Relaxed structures from a DFT study of CHNH2 adsorbed on Mo/N-terminated β-Mo2N(001)

They can include metastable forms and reference structures, such as a clean host or a free molecule. Learned potentials proposed many of the starting structures, and made any amorphous part.

A slab (CH3Mo72N37), relaxed in rev-vdW-DF2 with the first 72 atoms held:
113
Lattice="12.0037 0 0 -3.0009 9.0027 0 0 0 25" pbc="T T F"
Mo 1.511 1.5 6
Mo 7.512 1.5 6
Mo -1.49 4.501 6
Mo 4.511 4.501 6
Mo 1.51 7.502 6
Mo 7.512 7.502 6
N 0.01 0 6.094
N 6.012 0 6.094
N 3.011 3.001 6.094
N 9.013 3.001 6.094
N 0.01 6.002 6.094
N 6.012 6.002 6.094
Mo 4.511 1.5 6.188
Mo 10.513 1.5 6.188
Mo 1.511 4.501 6.188
Mo 7.512 4.501 6.188
Mo -1.49 7.502 6.188
Mo 4.511 7.502 6.188
Mo 3.011 0 7.997
Mo 9.013 0 7.997
Mo 0.01 3.001 7.997
Mo 6.012 3.001 7.997
Mo 3.011 6.002 7.997
Mo 9.013 6.002 7.997
N 1.511 1.5 8.091
N 7.512 1.5 8.091
N -1.49 4.501 8.091
N 4.511 4.501 8.091
N 1.51 7.502 8.091
N 7.512 7.502 8.091
Mo 0.01 0 8.185
Mo 6.012 0 8.185
Mo 3.011 3.001 8.185
Mo 9.013 3.001 8.185
Mo 0.01 6.002 8.185
Mo 6.012 6.002 8.185
Mo 4.511 1.5 9.993
Mo 10.513 1.5 9.993
Mo 1.511 4.501 9.993
Mo 7.512 4.501 9.993
Mo -1.49 7.502 9.993
Mo 4.511 7.502 9.993
N 3.011 0 10.088
N 9.013 0 10.088
N 0.01 3.001 10.088
N 6.012 3.001 10.088
N 3.011 6.002 10.088
N 9.013 6.002 10.088
Mo 1.511 1.5 10.182
Mo 7.512 1.5 10.182
Mo -1.49 4.501 10.182
Mo 4.511 4.501 10.182
Mo 1.51 7.502 10.182
Mo 7.512 7.502 10.182
Mo 0.01 0 11.99
Mo 6.012 0 11.99
Mo 3.011 3.001 11.99
Mo 9.013 3.001 11.99
Mo 0.01 6.002 11.99
Mo 6.012 6.002 11.99
N 4.511 1.5 12.084
N 10.513 1.5 12.084
N 1.511 4.501 12.084
N 7.512 4.501 12.084
N -1.49 7.502 12.084
N 4.511 7.502 12.084
Mo 3.011 0 12.178
Mo 9.013 0 12.178
Mo 0.01 3.001 12.178
Mo 6.012 3.001 12.178
Mo 3.011 6.002 12.178
Mo 9.013 6.002 12.178
N 3.025 2.982 14.03
N 11.999 0.005 14.052
N 9.011 3.002 14.053
Mo -1.496 4.529 14.143
N 0.005 6.005 14.085
N 6.011 5.996 14.059
N 3.012 8.993 14.066
Mo 10.438 1.436 14.225
Mo 1.522 1.506 14.152
Mo 7.507 1.499 14.163
Mo 1.531 4.496 14.23
Mo 4.51 4.483 14.151
Mo 1.475 7.504 14.18
Mo 7.487 7.519 14.156
Mo 4.495 1.494 14.27
Mo 7.514 4.5 14.261
Mo -1.489 7.509 14.259
Mo 4.525 7.512 14.268
Mo 3.039 6.032 15.945
Mo 9.002 0.011 15.991
Mo 6.006 3.01 15.984
Mo 9 2.981 16.047
Mo 0.032 3.06 16.005
Mo 9.006 6.014 15.983
Mo -2.989 8.997 16.045
Mo -0.007 8.969 15.998
Mo 6.007 0.033 16.061
Mo 2.967 3.063 16.095
Mo 0.166 5.898 16.139
Mo 6.056 6.008 16.056
N 1.52 1.479 16.287
N 7.504 1.506 16.341
N 4.532 4.522 16.29
N 10.434 4.533 16.267
N 1.543 7.524 16.342
N 7.501 7.536 16.337
C 0.769 4.264 17.579
N 2.113 3.814 18.044
H 0.059 4.419 18.419
H 2.668 4.544 18.512
H 2.01 3.043 18.718

A slab (CH3Mo72N37), relaxed in rev-vdW-DF2 with the first 72 atoms held:
113
Lattice="12.0037 0 0 -3.0009 9.0027 0 0 0 25" pbc="T T F"
Mo 1.511 1.5 6
Mo 7.512 1.5 6
Mo -1.49 4.501 6
Mo 4.511 4.501 6
Mo 1.51 7.502 6
Mo 7.512 7.502 6
N 0.01 0 6.094
N 6.012 0 6.094
N 3.011 3.001 6.094
N 9.013 3.001 6.094
N 0.01 6.002 6.094
N 6.012 6.002 6.094
Mo 4.511 1.5 6.188
Mo 10.513 1.5 6.188
Mo 1.511 4.501 6.188
Mo 7.512 4.501 6.188
Mo -1.49 7.502 6.188
Mo 4.511 7.502 6.188
Mo 3.011 0 7.997
Mo 9.013 0 7.997
Mo 0.01 3.001 7.997
Mo 6.012 3.001 7.997
Mo 3.011 6.002 7.997
Mo 9.013 6.002 7.997
N 1.511 1.5 8.091
N 7.512 1.5 8.091
N -1.49 4.501 8.091
N 4.511 4.501 8.091
N 1.51 7.502 8.091
N 7.512 7.502 8.091
Mo 0.01 0 8.185
Mo 6.012 0 8.185
Mo 3.011 3.001 8.185
Mo 9.013 3.001 8.185
Mo 0.01 6.002 8.185
Mo 6.012 6.002 8.185
Mo 4.511 1.5 9.993
Mo 10.513 1.5 9.993
Mo 1.511 4.501 9.993
Mo 7.512 4.501 9.993
Mo -1.49 7.502 9.993
Mo 4.511 7.502 9.993
N 3.011 0 10.088
N 9.013 0 10.088
N 0.01 3.001 10.088
N 6.012 3.001 10.088
N 3.011 6.002 10.088
N 9.013 6.002 10.088
Mo 1.511 1.5 10.182
Mo 7.512 1.5 10.182
Mo -1.49 4.501 10.182
Mo 4.511 4.501 10.182
Mo 1.51 7.502 10.182
Mo 7.512 7.502 10.182
Mo 0.01 0 11.99
Mo 6.012 0 11.99
Mo 3.011 3.001 11.99
Mo 9.013 3.001 11.99
Mo 0.01 6.002 11.99
Mo 6.012 6.002 11.99
N 4.511 1.5 12.084
N 10.513 1.5 12.084
N 1.511 4.501 12.084
N 7.512 4.501 12.084
N -1.49 7.502 12.084
N 4.511 7.502 12.084
Mo 3.011 0 12.178
Mo 9.013 0 12.178
Mo 0.01 3.001 12.178
Mo 6.012 3.001 12.178
Mo 3.011 6.002 12.178
Mo 9.013 6.002 12.178
N 0.011 0.004 14.062
N 3.023 2.994 14.066
N 9.013 3 14.062
N 0.005 6.007 14.059
N 6.011 5.996 14.056
N 3.018 8.985 14.057
Mo 1.536 1.515 14.172
Mo 7.527 1.49 14.153
Mo -1.489 4.509 14.161
Mo 1.478 4.477 14.195
Mo 4.503 4.492 14.157
Mo 1.502 7.506 14.165
Mo 7.515 7.501 14.159
Mo 4.573 7.554 14.243
Mo 4.508 1.492 14.256
Mo 10.507 1.498 14.271
Mo 7.504 4.501 14.263
Mo -1.473 7.519 14.266
Mo 3.017 0.031 16.005
Mo -0.021 2.983 15.953
Mo 6.007 2.997 15.99
Mo 2.985 5.968 16.05
Mo 9.031 6.002 15.99
Mo 6.013 8.995 15.985
Mo 6.03 0.037 16.05
Mo 8.965 3.013 16.06
Mo 2.854 3.108 16.123
Mo 0.078 5.939 16.061
Mo 6.05 6.037 16.053
Mo -2.984 8.973 16.056
N 1.475 1.483 16.331
N 7.531 1.492 16.342
N 4.578 4.487 16.274
N 10.496 4.493 16.317
N 7.526 7.51 16.345
N 1.502 7.559 16.308
C 1.935 4.609 17.456
H 0.926 4.596 17.94
N 2.808 5.54 18.174
H 3.646 5.142 18.604
H 2.353 6.226 18.781

A slab (CH3Mo72N37), relaxed in rev-vdW-DF2 with the first 72 atoms held:
113
Lattice="12.0037 0 0 -3.0009 9.0027 0 0 0 25" pbc="T T F"
Mo 1.511 1.5 6
Mo 7.512 1.5 6
Mo -1.49 4.501 6
Mo 4.511 4.501 6
Mo 1.51 7.502 6
Mo 7.512 7.502 6
N 0.01 0 6.094
N 6.012 0 6.094
N 3.011 3.001 6.094
N 9.013 3.001 6.094
N 0.01 6.002 6.094
N 6.012 6.002 6.094
Mo 4.511 1.5 6.189
Mo 10.513 1.5 6.189
Mo 1.511 4.501 6.189
Mo 7.512 4.501 6.189
Mo -1.49 7.502 6.189
Mo 4.511 7.502 6.189
Mo 3.011 0 7.997
Mo 9.013 0 7.997
Mo 0.01 3.001 7.997
Mo 6.012 3.001 7.997
Mo 3.011 6.002 7.997
Mo 9.013 6.002 7.997
N 1.511 1.5 8.091
N 7.512 1.5 8.091
N -1.49 4.501 8.091
N 4.511 4.501 8.091
N 1.51 7.502 8.091
N 7.512 7.502 8.091
Mo 0.01 0 8.185
Mo 6.012 0 8.185
Mo 3.011 3.001 8.185
Mo 9.013 3.001 8.185
Mo 0.01 6.002 8.185
Mo 6.012 6.002 8.185
Mo 4.511 1.5 9.993
Mo 10.513 1.5 9.993
Mo 1.511 4.501 9.993
Mo 7.512 4.501 9.993
Mo -1.49 7.502 9.993
Mo 4.511 7.502 9.993
N 3.011 0 10.088
N 9.013 0 10.088
N 0.01 3.001 10.088
N 6.012 3.001 10.088
N 3.011 6.002 10.088
N 9.013 6.002 10.088
Mo 1.511 1.5 10.182
Mo 7.512 1.5 10.182
Mo -1.49 4.501 10.182
Mo 4.511 4.501 10.182
Mo 1.51 7.502 10.182
Mo 7.512 7.502 10.182
Mo 0.01 0 11.99
Mo 6.012 0 11.99
Mo 3.011 3.001 11.99
Mo 9.013 3.001 11.99
Mo 0.01 6.002 11.99
Mo 6.012 6.002 11.99
N 4.511 1.5 12.084
N 10.513 1.5 12.084
N 1.511 4.501 12.084
N 7.512 4.501 12.084
N -1.49 7.502 12.084
N 4.511 7.502 12.084
Mo 3.011 0 12.178
Mo 9.013 0 12.178
Mo 0.01 3.001 12.178
Mo 6.012 3.001 12.178
Mo 3.011 6.002 12.178
Mo 9.013 6.002 12.178
N 0.012 0.001 14.044
N 9.009 3.011 14.05
N 6.014 0.002 14.057
Mo 1.505 1.49 14.108
N 3.013 3.003 14.051
N 0.017 5.998 14.059
N 6.015 6.01 14.074
Mo 7.51 1.494 14.156
Mo 10.497 1.502 14.239
Mo -1.48 4.497 14.166
Mo 1.553 4.537 14.242
Mo 4.516 4.494 14.168
Mo 1.535 7.481 14.151
Mo 7.55 7.515 14.191
Mo 4.498 1.496 14.26
Mo 7.52 4.521 14.264
Mo -1.492 7.491 14.262
Mo 4.511 7.505 14.27
Mo 8.996 0.006 15.975
Mo 6.011 2.999 15.982
Mo 8.978 3.038 16.036
Mo 3.018 5.998 15.988
Mo 9.024 6.01 16.002
Mo 0.033 8.983 15.965
Mo 5.98 0.016 16.055
Mo 11.891 0.071 16.144
Mo -0.047 2.897 16.082
Mo 3.029 3.044 16.052
Mo 0.004 5.992 16.052
Mo 5.997 5.994 16.072
N 1.591 1.47 16.201
N 7.506 1.502 16.32
N -1.5 4.51 16.332
N 1.528 7.474 16.328
N 7.481 7.478 16.346
N 4.526 4.505 16.351
C 11.321 1.671 17.687
H 10.331 1.714 18.171
N 0.093 0.606 18.284
H 1.063 0.832 18.516
H 11.642 0.07 19.026

A slab (CH3Mo72N37), relaxed in rev-vdW-DF2 with the first 72 atoms held:
113
Lattice="12.0037 0 0 -3.0009 9.0027 0 0 0 25" pbc="T T F"
Mo 1.511 1.5 6
Mo 7.512 1.5 6
Mo -1.49 4.501 6
Mo 4.511 4.501 6
Mo 1.51 7.502 6
Mo 7.512 7.502 6
N 0.01 0 6.094
N 6.012 0 6.094
N 3.011 3.001 6.094
N 9.013 3.001 6.094
N 0.01 6.002 6.094
N 6.012 6.002 6.094
Mo 4.511 1.5 6.188
Mo 10.513 1.5 6.188
Mo 1.511 4.501 6.188
Mo 7.512 4.501 6.188
Mo -1.49 7.502 6.188
Mo 4.511 7.502 6.188
Mo 3.011 0 7.997
Mo 9.013 0 7.997
Mo 0.01 3.001 7.997
Mo 6.012 3.001 7.997
Mo 3.011 6.002 7.997
Mo 9.013 6.002 7.997
N 1.511 1.5 8.091
N 7.512 1.5 8.091
N -1.49 4.501 8.091
N 4.511 4.501 8.091
N 1.51 7.502 8.091
N 7.512 7.502 8.091
Mo 0.01 0 8.185
Mo 6.012 0 8.185
Mo 3.011 3.001 8.185
Mo 9.013 3.001 8.185
Mo 0.01 6.002 8.185
Mo 6.012 6.002 8.185
Mo 4.511 1.5 9.993
Mo 10.513 1.5 9.993
Mo 1.511 4.501 9.993
Mo 7.512 4.501 9.993
Mo -1.49 7.502 9.993
Mo 4.511 7.502 9.993
N 3.011 0 10.088
N 9.013 0 10.088
N 0.01 3.001 10.088
N 6.012 3.001 10.088
N 3.011 6.002 10.088
N 9.013 6.002 10.088
Mo 1.511 1.5 10.182
Mo 7.512 1.5 10.182
Mo -1.49 4.501 10.182
Mo 4.511 4.501 10.182
Mo 1.51 7.502 10.182
Mo 7.512 7.502 10.182
Mo 0.01 0 11.99
Mo 6.012 0 11.99
Mo 3.011 3.001 11.99
Mo 9.013 3.001 11.99
Mo 0.01 6.002 11.99
Mo 6.012 6.002 11.99
N 4.511 1.5 12.084
N 10.513 1.5 12.084
N 1.511 4.501 12.084
N 7.512 4.501 12.084
N -1.49 7.502 12.084
N 4.511 7.502 12.084
Mo 3.011 0 12.178
Mo 9.013 0 12.178
Mo 0.01 3.001 12.178
Mo 6.012 3.001 12.178
Mo 3.011 6.002 12.178
Mo 9.013 6.002 12.178
N 3.014 3.003 14.046
N -0.008 0.02 14.053
N 9.008 3.005 14.062
N 0.003 6.003 14.052
N 6.012 6.001 14.06
N 3.015 8.99 14.062
Mo 1.489 1.515 14.155
Mo 7.514 1.501 14.16
Mo -1.502 4.533 14.173
Mo 1.518 4.495 14.25
Mo 4.497 4.528 14.167
Mo -1.502 7.517 14.233
Mo 1.51 7.484 14.166
Mo 4.557 7.54 14.246
Mo 7.495 7.518 14.153
Mo 4.522 1.488 14.252
Mo 10.49 1.486 14.265
Mo 7.523 4.507 14.273
Mo 2.998 0 15.983
Mo 3.081 2.947 16.034
Mo 6.022 2.981 15.988
Mo 0.081 3.075 16.013
Mo 9.013 6.022 15.991
Mo -2.96 8.974 16.048
Mo 6.003 8.995 15.993
Mo 6.039 0.001 16.061
Mo 9.012 3 16.058
Mo 2.868 5.848 16.121
Mo 0.06 5.984 16.106
Mo 6.007 5.996 16.059
N 1.515 1.499 16.305
N 7.531 1.5 16.342
N 4.543 4.479 16.322
N 10.475 4.526 16.315
N 7.503 7.515 16.329
N 1.511 7.581 16.301
C 1.34 5.154 17.603
N 0.82 3.816 18.019
H 1.508 3.199 18.476
H 1.449 5.843 18.468
H 0.038 3.929 18.677

A slab (CH3Mo72N37), relaxed in rev-vdW-DF2 with the first 72 atoms held:
113
Lattice="12.0037 0 0 -3.0009 9.0027 0 0 0 25" pbc="T T F"
Mo 1.511 1.5 6
Mo 7.512 1.5 6
Mo -1.49 4.501 6
Mo 4.511 4.501 6
Mo 1.51 7.502 6
Mo 7.512 7.502 6
N 0.01 0 6.094
N 6.012 0 6.094
N 3.011 3.001 6.094
N 9.013 3.001 6.094
N 0.01 6.002 6.094
N 6.012 6.002 6.094
Mo 4.511 1.5 6.188
Mo 10.513 1.5 6.188
Mo 1.511 4.501 6.188
Mo 7.512 4.501 6.188
Mo -1.49 7.502 6.188
Mo 4.511 7.502 6.188
Mo 3.011 0 7.997
Mo 9.013 0 7.997
Mo 0.01 3.001 7.997
Mo 6.012 3.001 7.997
Mo 3.011 6.002 7.997
Mo 9.013 6.002 7.997
N 1.511 1.5 8.091
N 7.512 1.5 8.091
N -1.49 4.501 8.091
N 4.511 4.501 8.091
N 1.51 7.502 8.091
N 7.512 7.502 8.091
Mo 0.01 0 8.185
Mo 6.012 0 8.185
Mo 3.011 3.001 8.185
Mo 9.013 3.001 8.185
Mo 0.01 6.002 8.185
Mo 6.012 6.002 8.185
Mo 4.511 1.5 9.993
Mo 10.513 1.5 9.993
Mo 1.511 4.501 9.993
Mo 7.512 4.501 9.993
Mo -1.49 7.502 9.993
Mo 4.511 7.502 9.993
N 3.011 0 10.088
N 9.013 0 10.088
N 0.01 3.001 10.088
N 6.012 3.001 10.088
N 3.011 6.002 10.088
N 9.013 6.002 10.088
Mo 1.511 1.5 10.182
Mo 7.512 1.5 10.182
Mo -1.49 4.501 10.182
Mo 4.511 4.501 10.182
Mo 1.51 7.502 10.182
Mo 7.512 7.502 10.182
Mo 0.01 0 11.99
Mo 6.012 0 11.99
Mo 3.011 3.001 11.99
Mo 9.013 3.001 11.99
Mo 0.01 6.002 11.99
Mo 6.012 6.002 11.99
N 4.511 1.5 12.084
N 10.513 1.5 12.084
N 1.511 4.501 12.084
N 7.512 4.501 12.084
N -1.49 7.502 12.084
N 4.511 7.502 12.084
Mo 3.011 0 12.178
Mo 9.013 0 12.178
Mo 0.01 3.001 12.178
Mo 6.012 3.001 12.178
Mo 3.011 6.002 12.178
Mo 9.013 6.002 12.178
N -0.007 6.015 14.03
N 0.002 0.008 14.053
Mo 1.535 1.492 14.142
N 3.016 2.996 14.084
N 9.009 3.001 14.057
Mo -1.484 4.511 14.148
N 6.015 5.994 14.064
Mo 1.504 7.488 14.15
N 3.02 8.99 14.056
Mo 10.441 1.432 14.227
Mo 7.522 1.489 14.161
Mo 1.509 4.52 14.229
Mo 4.518 4.461 14.181
Mo 7.51 7.502 14.159
Mo 4.501 1.491 14.257
Mo 7.509 4.494 14.265
Mo -1.48 7.502 14.267
Mo 4.527 7.507 14.267
Mo 3.051 6.022 15.947
Mo 6.007 0.045 16.049
Mo 0.067 3.025 16.005
Mo 5.994 2.997 15.992
Mo 9.014 5.992 15.985
Mo 0.024 8.997 15.986
Mo 6.019 8.999 15.989
Mo 8.997 8.981 16.048
Mo 9.014 2.987 16.051
Mo 2.902 3.151 16.137
Mo 0.08 5.965 16.095
Mo 6.046 6.002 16.061
N 1.536 1.422 16.265
N 7.523 1.5 16.336
N 4.545 4.518 16.341
N 10.494 4.512 16.282
N 1.55 7.505 16.293
N 7.51 7.503 16.341
C 1.274 3.759 17.58
N 0.825 5.105 18.043
H 1.422 3.05 18.423
H 1.556 5.66 18.509
H 0.055 5.004 18.717
